Relaxed structures: I4/mmm La2BiO2(101) on Fm-3m TiN(100)

4 cells of La2BiO2(101) on 13 of TiN(100), with [13-1] along [01-2]; the film is strained by −0.5% and −1.9% in the plane and +1.4% along its normal. The learned potential PET-MAD placed the film on the substrate, for up to three pairs of terminations. DFT then relaxed up to 6 Å on each side of the interface, with the rest of the substrate held and the rest of the film rigid, and the same atoms of each slab alone.

The interface (12 Bi, 24 La, 78 N, 24 O and 78 Ti atoms), relaxed in r2SCAN+rVV10:
216
Lattice="2.9929 8.9787 0 -11.9716 2.9929 0 0 0 38.4" pbc="T T F"
N -11.97 2.992 7.49
N -8.977 2.993 7.49
N -5.984 2.993 7.49
N -2.991 2.993 7.49
N 0.001 2.993 7.49
N -8.977 5.985 7.49
N -5.984 5.985 7.49
N -2.991 5.985 7.49
N 0.001 5.985 7.49
N -8.977 8.978 7.49
N -5.984 8.978 7.49
N -2.991 8.978 7.49
N 0.001 8.978 7.49
Ti -4.489 1.494 7.672
Ti -1.496 1.494 7.672
Ti -10.475 4.487 7.672
Ti -7.482 4.487 7.672
Ti -4.489 4.487 7.672
Ti -1.496 4.487 7.672
Ti 1.497 4.487 7.672
Ti -7.482 7.48 7.672
Ti -4.489 7.48 7.672
Ti -1.496 7.48 7.672
Ti 1.496 7.48 7.672
Ti -7.482 10.473 7.672
Ti -4.489 10.473 7.672
N -4.49 1.495 9.653
N -1.497 1.495 9.653
Ti -8.981 2.991 9.673
Ti -5.988 2.991 9.673
Ti -2.995 2.991 9.673
Ti -0.002 2.991 9.673
N -10.475 4.488 9.653
N -7.482 4.488 9.653
N -4.49 4.488 9.653
N -1.497 4.488 9.653
N 1.496 4.488 9.653
Ti -8.981 5.984 9.673
Ti -5.988 5.984 9.673
Ti -2.995 5.984 9.673
Ti -0.002 5.984 9.673
N -7.482 7.481 9.653
N -4.49 7.48 9.653
N -1.497 7.481 9.653
N 1.496 7.481 9.653
Ti -8.981 8.977 9.673
Ti -5.988 8.977 9.673
Ti -2.995 8.977 9.673
Ti -0.002 8.977 9.673
Ti 2.991 8.977 9.673
N -7.482 10.473 9.653
N -4.49 10.473 9.653
Ti -4.492 1.496 11.753
Ti -1.499 1.496 11.753
N -8.979 2.992 11.783
N -5.986 2.992 11.783
N -2.993 2.992 11.783
N 0 2.992 11.783
Ti -10.478 4.489 11.753
Ti -7.485 4.489 11.753
Ti -4.492 4.489 11.753
Ti -1.499 4.489 11.753
Ti 1.494 4.489 11.753
N -8.979 5.984 11.783
N -5.986 5.984 11.783
N -2.993 5.985 11.783
N 0 5.984 11.783
Ti -7.485 7.482 11.753
Ti -4.492 7.482 11.753
Ti -1.499 7.482 11.753
Ti 1.494 7.482 11.753
N -8.979 8.977 11.783
N -5.986 8.977 11.783
N -2.993 8.977 11.783
N 0 8.977 11.783
N 2.992 8.977 11.783
Ti -7.485 10.475 11.753
Ti -4.492 10.475 11.753
N -1.5 1.496 13.846
N -1.501 4.49 13.845
N -4.495 1.498 13.861
Ti -11.965 2.991 13.906
Ti -8.978 2.984 13.919
Ti -5.99 2.992 13.929
Ti -3 2.993 13.911
Ti -0.004 2.994 13.898
N -10.475 4.486 13.857
N -7.482 4.488 13.87
N -4.495 4.493 13.87
Ti -8.981 5.982 13.927
Ti -5.99 5.995 13.93
Ti -3.003 5.988 13.909
Ti 0.004 5.98 13.897
N -10.473 7.481 13.852
N -7.48 7.482 13.884
N -4.497 7.487 13.878
N -1.503 7.482 13.854
N 1.498 7.481 13.852
Ti -8.968 8.974 13.924
Ti -5.989 8.98 13.896
Ti -3.004 8.985 13.923
Ti -0.007 8.979 13.904
N -7.478 10.471 13.869
N -4.496 10.473 13.871
Ti -1.507 1.48 15.948
Ti -1.514 4.506 15.943
Ti -4.482 1.508 15.985
N -8.98 2.988 16.025
N -5.994 2.988 16.036
N -3 3 15.998
N -0.004 2.994 15.966
Ti -10.478 4.472 15.972
Ti -7.481 4.496 16.002
Ti -4.502 4.512 15.994
N -8.977 5.985 16.018
N -5.99 5.996 16.028
N -3.005 6 16.019
N 0 5.981 15.988
Ti -10.46 7.479 15.96
Ti -7.461 7.496 16.034
Ti -4.521 7.504 16.018
Ti -1.499 7.472 15.959
Ti 1.511 7.485 15.962
N -8.975 8.972 16.02
N -3 8.985 16.011
N -0.003 8.974 15.982
Ti -7.474 10.453 15.996
Ti -4.52 10.455 16.001
N -8.976 11.965 16.002
N -5.993 8.98 16.061
Ti -0.042 3.016 17.911
Ti -0.004 0.054 18.03
Ti -8.992 2.952 18.043
Ti -5.982 2.994 18.033
Ti -2.961 3.011 17.978
Ti -9.036 5.931 18.018
Ti 0.019 5.949 17.994
Ti -2.963 5.989 18.044
N -1.491 7.482 18.037
Ti 0.005 8.919 17.965
Ti -9.008 9.003 18.01
Ti -2.976 9.005 17.983
N -1.507 1.508 18.095
N -10.523 4.509 18.126
N -7.475 4.481 18.091
N -4.475 4.48 18.117
N -1.497 4.487 18.083
N 1.469 4.476 18.108
Ti -5.983 6.007 18.061
N 1.488 7.463 18.073
N -7.489 10.474 18.121
N -4.447 1.493 18.179
N -4.469 7.527 18.173
N -4.486 10.475 18.167
N -7.516 7.47 18.276
Ti -6.01 9.021 18.433
O -6.094 8.993 20.375
Bi -4.926 5.223 20.742
Bi -1.107 7.034 20.695
Bi -8.471 4.089 20.858
Bi 2.467 8.354 20.888
O -1.751 2.977 20.965
La -3.312 1.306 21.138
La -7.73 7.289 21.064
O -9.966 7.379 21.093
O -2.619 10.311 21.07
La 0.518 2.658 21.276
La -3.954 8.527 21.319
La -2.338 4.425 22.698
La 1.42 5.87 22.732
La -6.818 10.438 22.697
La -6.108 2.819 22.758
O -8.173 8.572 23.001
O -3.766 2.541 23.064
O -0.043 4.029 23.071
O -4.587 9.934 23.071
Bi -5.346 6.172 23.804
Bi -0.608 0.307 23.886
Bi -9.057 4.697 23.892
Bi -1.392 7.736 23.893
O -2.125 3.837 25.033
O 1.655 5.312 25.042
O -6.612 9.836 25.015
O -5.866 2.277 25.069
La -3.537 1.968 25.322
La 0.182 3.485 25.339
La -8.016 7.975 25.301
La -4.307 9.418 25.358
La -6.529 4.013 26.504
La -2.788 5.51 26.504
La 0.953 7.006 26.504
La -7.277 11.495 26.504
O -7.966 2.175 26.922
O -4.225 3.671 26.922
O -0.484 5.167 26.922
O -8.714 9.657 26.922
Bi -1.166 1.362 28.261
Bi -9.396 5.851 28.261
Bi -5.655 7.348 28.261
Bi -1.914 8.844 28.261
O -6.301 3.439 28.874
O -2.56 4.936 28.874
O 1.181 6.432 28.874
O -7.049 10.921 28.874
La -3.999 3.11 29.14
La -0.258 4.606 29.14
La -8.489 9.095 29.14
La -4.747 10.592 29.14
La -10.624 3.414 30.433
La -6.883 4.91 30.433
La -3.142 6.407 30.433
La 0.599 7.903 30.433
O -8.37 3.2 30.852
O -4.629 4.697 30.852
O -0.888 6.193 30.852
O -9.119 10.683 30.852

The strained slab of I4/mmm La2BiO2(101) alone (12 Bi, 24 La and 24 O atoms), relaxed in r2SCAN+rVV10:
60
Lattice="2.9929 8.9787 0 -11.9716 2.9929 0 0 0 23.04" pbc="T T F"
Bi 2.541 8.494 6.55
Bi -8.67 4.034 6.562
Bi -4.975 5.517 6.561
Bi -1.23 6.988 6.553
O -5.563 1.526 6.678
O -1.832 3.007 6.676
O -10.069 7.507 6.661
O -6.307 9.026 6.661
La -7.819 7.348 6.808
La -3.316 1.303 6.869
La 0.418 2.81 6.855
La -4.061 8.809 6.859
La -6.117 2.937 8.433
La -2.385 4.426 8.421
La 1.356 5.925 8.417
La -6.866 10.428 8.421
O -8.286 8.527 8.746
O -3.802 2.549 8.773
O -0.062 4.041 8.763
O -4.547 10.036 8.77
Bi -0.781 0.273 9.485
Bi -9.012 4.768 9.512
Bi -5.244 6.278 9.514
Bi -1.5 7.769 9.488
O -2.145 3.836 10.749
O 1.594 5.332 10.742
O -6.636 9.823 10.743
O -5.885 2.338 10.751
La -3.574 1.987 11.017
La 0.165 3.484 11.008
La -8.066 7.971 10.995
La -4.326 9.467 11.012
La -6.559 4.028 12.185
La -2.818 5.524 12.185
La 0.923 7.021 12.185
La -7.307 11.51 12.185
O -7.996 2.19 12.603
O -4.255 3.686 12.603
O -0.514 5.183 12.603
O -8.744 9.672 12.603
Bi -1.196 1.377 13.942
Bi -9.427 5.866 13.942
Bi -5.686 7.363 13.942
Bi -1.944 8.859 13.942
O -6.331 3.454 14.554
O -2.59 4.95 14.554
O 1.151 6.447 14.554
O -7.079 10.936 14.554
La -4.029 3.125 14.821
La -0.288 4.621 14.821
La -8.519 9.11 14.821
La -4.778 10.607 14.821
La -10.655 3.429 16.113
La -6.913 4.925 16.113
La -3.172 6.422 16.113
La 0.569 7.918 16.113
O -8.4 3.216 16.533
O -4.659 4.712 16.533
O -0.918 6.208 16.533
O -9.149 10.698 16.533

The interface (12 Bi, 24 La, 78 N, 24 O and 78 Ti atoms), relaxed in r2SCAN+rVV10:
216
Lattice="2.9929 8.9787 0 -11.9716 2.9929 0 0 0 36" pbc="T T F"
N -11.97 2.992 6.571
N -8.977 2.993 6.571
N -5.984 2.993 6.571
N -2.991 2.993 6.571
N 0.001 2.993 6.571
N -8.977 5.985 6.571
N -5.984 5.985 6.571
N -2.991 5.985 6.571
N 0.001 5.985 6.571
N -8.977 8.978 6.571
N -5.984 8.978 6.571
N -2.991 8.978 6.571
N 0.001 8.978 6.571
Ti -4.489 1.494 6.753
Ti -1.496 1.494 6.753
Ti -10.475 4.487 6.753
Ti -7.482 4.487 6.753
Ti -4.489 4.487 6.753
Ti -1.496 4.487 6.753
Ti 1.497 4.487 6.753
Ti -7.482 7.48 6.753
Ti -4.489 7.48 6.753
Ti -1.496 7.48 6.753
Ti 1.496 7.48 6.753
Ti -7.482 10.473 6.753
Ti -4.489 10.473 6.753
N -4.49 1.495 8.734
N -1.497 1.495 8.734
N -10.475 4.488 8.734
N -7.482 4.488 8.734
N -4.49 4.488 8.734
N -1.497 4.488 8.734
N 1.496 4.488 8.734
N -7.482 7.481 8.734
N -4.49 7.48 8.734
N -1.497 7.481 8.734
N 1.496 7.481 8.734
N -7.482 10.473 8.734
N -4.49 10.473 8.734
Ti -8.981 2.991 8.754
Ti -5.988 2.991 8.754
Ti -2.995 2.991 8.754
Ti -0.002 2.991 8.754
Ti -8.981 5.984 8.754
Ti -5.988 5.984 8.754
Ti -2.995 5.984 8.754
Ti -0.002 5.984 8.754
Ti -8.981 8.977 8.754
Ti -5.988 8.977 8.754
Ti -2.995 8.977 8.754
Ti -0.002 8.977 8.754
Ti 2.991 8.977 8.754
Ti -4.492 1.496 10.834
Ti -1.499 1.496 10.834
Ti -10.478 4.489 10.834
Ti -7.485 4.489 10.834
Ti -4.492 4.489 10.834
Ti -1.499 4.489 10.834
Ti 1.494 4.489 10.834
Ti -7.485 7.482 10.834
Ti -4.492 7.482 10.834
Ti -1.499 7.482 10.834
Ti 1.494 7.482 10.834
Ti -7.485 10.475 10.834
Ti -4.492 10.475 10.834
N -8.979 2.992 10.864
N -5.986 2.992 10.864
N -2.993 2.992 10.864
N 0 2.992 10.864
N -8.979 5.984 10.864
N -5.986 5.984 10.864
N -2.993 5.985 10.864
N 0 5.984 10.864
N -8.979 8.977 10.864
N -5.986 8.977 10.864
N -2.993 8.977 10.864
N 0 8.977 10.864
N 2.992 8.977 10.864
N -10.483 4.493 12.937
N -7.483 4.488 12.921
N -4.49 4.484 12.944
N 1.491 4.491 12.945
N -7.488 7.481 12.925
N -4.493 7.479 12.923
N -7.491 10.478 12.935
N -4.487 10.473 12.919
N -4.482 1.491 12.951
N -1.503 1.495 12.964
Ti -8.989 2.997 12.973
Ti -5.974 2.977 12.988
Ti -2.982 2.994 13.017
Ti 0 2.991 13.009
N -1.498 4.488 12.962
Ti -8.985 5.992 12.96
Ti -5.995 5.982 12.978
Ti -2.996 5.98 13.002
Ti -0.009 5.986 13.017
N -1.495 7.477 12.957
N 1.487 7.486 12.967
Ti -8.983 8.979 13.004
Ti -5.989 8.984 12.973
Ti -2.985 8.97 12.993
Ti -0.007 8.982 12.999
Ti 2.977 8.98 13.01
N -8.979 2.989 15.01
Ti -7.488 4.503 15.014
N -5.999 5.989 15.032
Ti -10.446 7.464 15.05
Ti -7.507 7.481 15.017
Ti -4.487 7.467 15.02
Ti -7.531 10.498 15.043
Ti -4.487 10.465 15.005
N 0 0.02 15.114
Ti -4.458 1.47 15.069
Ti -1.499 1.46 15.097
N -5.98 2.977 15.063
N -2.992 2.984 15.136
N -0.009 2.999 15.105
Ti -10.463 4.501 15.062
Ti -4.502 4.481 15.081
Ti -1.532 4.51 15.092
N -8.98 5.984 15.091
N -3.007 5.983 15.096
N 0.008 5.981 15.102
Ti -1.494 7.461 15.103
Ti 1.493 7.52 15.131
N -8.988 8.988 15.097
N -5.999 8.985 15.053
N -2.992 8.967 15.079
N -0.009 8.964 15.155
Ti -8.936 2.956 16.925
Ti -6 2.923 17.026
Ti -6.064 6.031 16.973
Ti -5.985 8.997 17.018
Ti -3.026 8.982 17.041
Ti -2.959 2.975 17.122
Ti 0.026 3.018 17.073
Ti 0.047 5.919 17.06
N -4.566 7.519 17.128
Ti -8.936 8.943 17.066
Ti 0.023 0.092 17.197
N -7.445 4.441 17.165
N -10.411 4.496 17.175
Ti -3.175 6.022 17.161
N -1.558 7.43 17.244
N -10.452 7.471 17.246
N -7.473 7.497 17.192
N -4.502 10.465 17.227
N -4.517 1.477 17.281
N -1.515 1.519 17.254
N -4.561 4.476 17.287
N -1.495 4.501 17.349
Ti -8.962 5.967 17.328
N 1.523 7.466 17.332
N -7.453 10.497 17.257
Ti -0.081 8.948 17.352
O -8.681 5.701 19.192
O -0.244 8.602 19.334
O -11.721 3.52 19.361
O -3.706 6.377 19.351
La -9.465 3.553 19.804
La -1.556 6.495 19.844
La -5.267 4.838 19.86
La 1.885 7.818 19.962
La -4.696 8.325 20.983
La -4.007 1.006 21.077
La -0.35 2.359 21.1
O -6.182 6.524 21.139
La -8.564 6.964 21.073
O -2.411 8.104 21.273
O -1.721 0.566 21.435
O -10.043 5.049 21.394
Bi -6.925 2.677 22.075
Bi -3.082 4.203 22.246
Bi -7.523 10.154 22.214
Bi 0.625 5.645 22.325
O -4.534 7.798 23.195
O -0.062 1.804 23.303
O -8.253 6.285 23.264
O -0.81 9.31 23.291
La -5.982 5.979 23.628
La -9.724 4.458 23.682
La -2.22 7.483 23.655
La 1.504 8.939 23.719
La -4.446 1.972 24.922
La -0.705 3.469 24.922
La -8.935 7.958 24.922
La -5.194 9.455 24.922
O -2.147 1.637 25.182
O -10.377 6.127 25.182
O -6.636 7.623 25.182
O -2.895 9.12 25.182
Bi -7.277 3.724 26.431
Bi -3.535 5.22 26.431
Bi 0.206 6.717 26.431
Bi -8.025 11.206 26.431
O -4.225 1.411 27.185
O -0.484 2.908 27.185
O -8.715 7.397 27.185
O -4.973 8.893 27.185
La -1.909 1.034 27.509
La -10.139 5.524 27.509
La -6.398 7.02 27.509
La -2.657 8.516 27.509
La -4.71 2.643 29.099
La -0.969 4.139 29.099
La -9.199 8.629 29.099
La -5.458 10.125 29.099
O -2.457 2.436 29.262
O 1.284 3.933 29.262
O -6.947 8.422 29.262
O -3.206 9.918 29.262
Bi -11.308 2.954 29.353
Bi -7.567 4.45 29.353
Bi -3.826 5.946 29.353
Bi -0.085 7.443 29.353

The strained slab of I4/mmm La2BiO2(101) alone (12 Bi, 24 La and 24 O atoms), relaxed in r2SCAN+rVV10:
60
Lattice="2.9929 8.9787 0 -11.9716 2.9929 0 0 0 23.04" pbc="T T F"
O -0.081 0.943 6.58
O -8.309 5.431 6.582
O -4.569 6.926 6.583
O -0.83 8.424 6.583
La -9.796 3.722 6.996
La -6.054 5.215 7
La -2.315 6.712 6.997
La 1.427 8.212 6.993
La -0.729 2.572 8.258
La -8.957 7.061 8.258
La -5.217 8.559 8.258
La -1.478 10.055 8.256
O -2.172 0.754 8.521
O -10.401 5.241 8.521
O -6.659 6.737 8.523
O -2.92 8.237 8.522
Bi -7.316 2.857 9.268
Bi -3.558 4.362 9.276
Bi 0.167 5.853 9.282
Bi -8.082 10.333 9.27
O -0.486 1.97 10.461
O -8.717 6.459 10.462
O -4.978 7.958 10.462
O -1.236 9.457 10.461
La -10.157 4.634 10.878
La -6.416 6.13 10.879
La -2.674 7.627 10.878
La 1.066 9.123 10.876
La -4.898 2.163 12.084
La -1.157 3.659 12.084
La -9.387 8.149 12.084
La -5.646 9.645 12.084
O -2.599 1.828 12.345
O -10.829 6.317 12.345
O -7.088 7.814 12.345
O -3.347 9.31 12.345
Bi -7.728 3.914 13.594
Bi -3.987 5.411 13.594
Bi -0.246 6.907 13.594
Bi -8.476 11.397 13.594
O -4.677 1.602 14.348
O -0.936 3.098 14.348
O -9.166 7.588 14.348
O -5.425 9.084 14.348
La -2.36 1.225 14.671
La -10.591 5.714 14.671
La -6.85 7.211 14.671
La -3.108 8.707 14.671
La -5.162 2.833 16.262
La -1.42 4.33 16.262
La -9.651 8.819 16.262
La -5.91 10.316 16.262
O -2.909 2.627 16.425
O 0.832 4.123 16.425
O -7.399 8.613 16.425
O -3.657 10.109 16.425
Bi -11.76 3.144 16.516
Bi -8.019 4.641 16.516
Bi -4.277 6.137 16.516
Bi -0.536 7.633 16.516
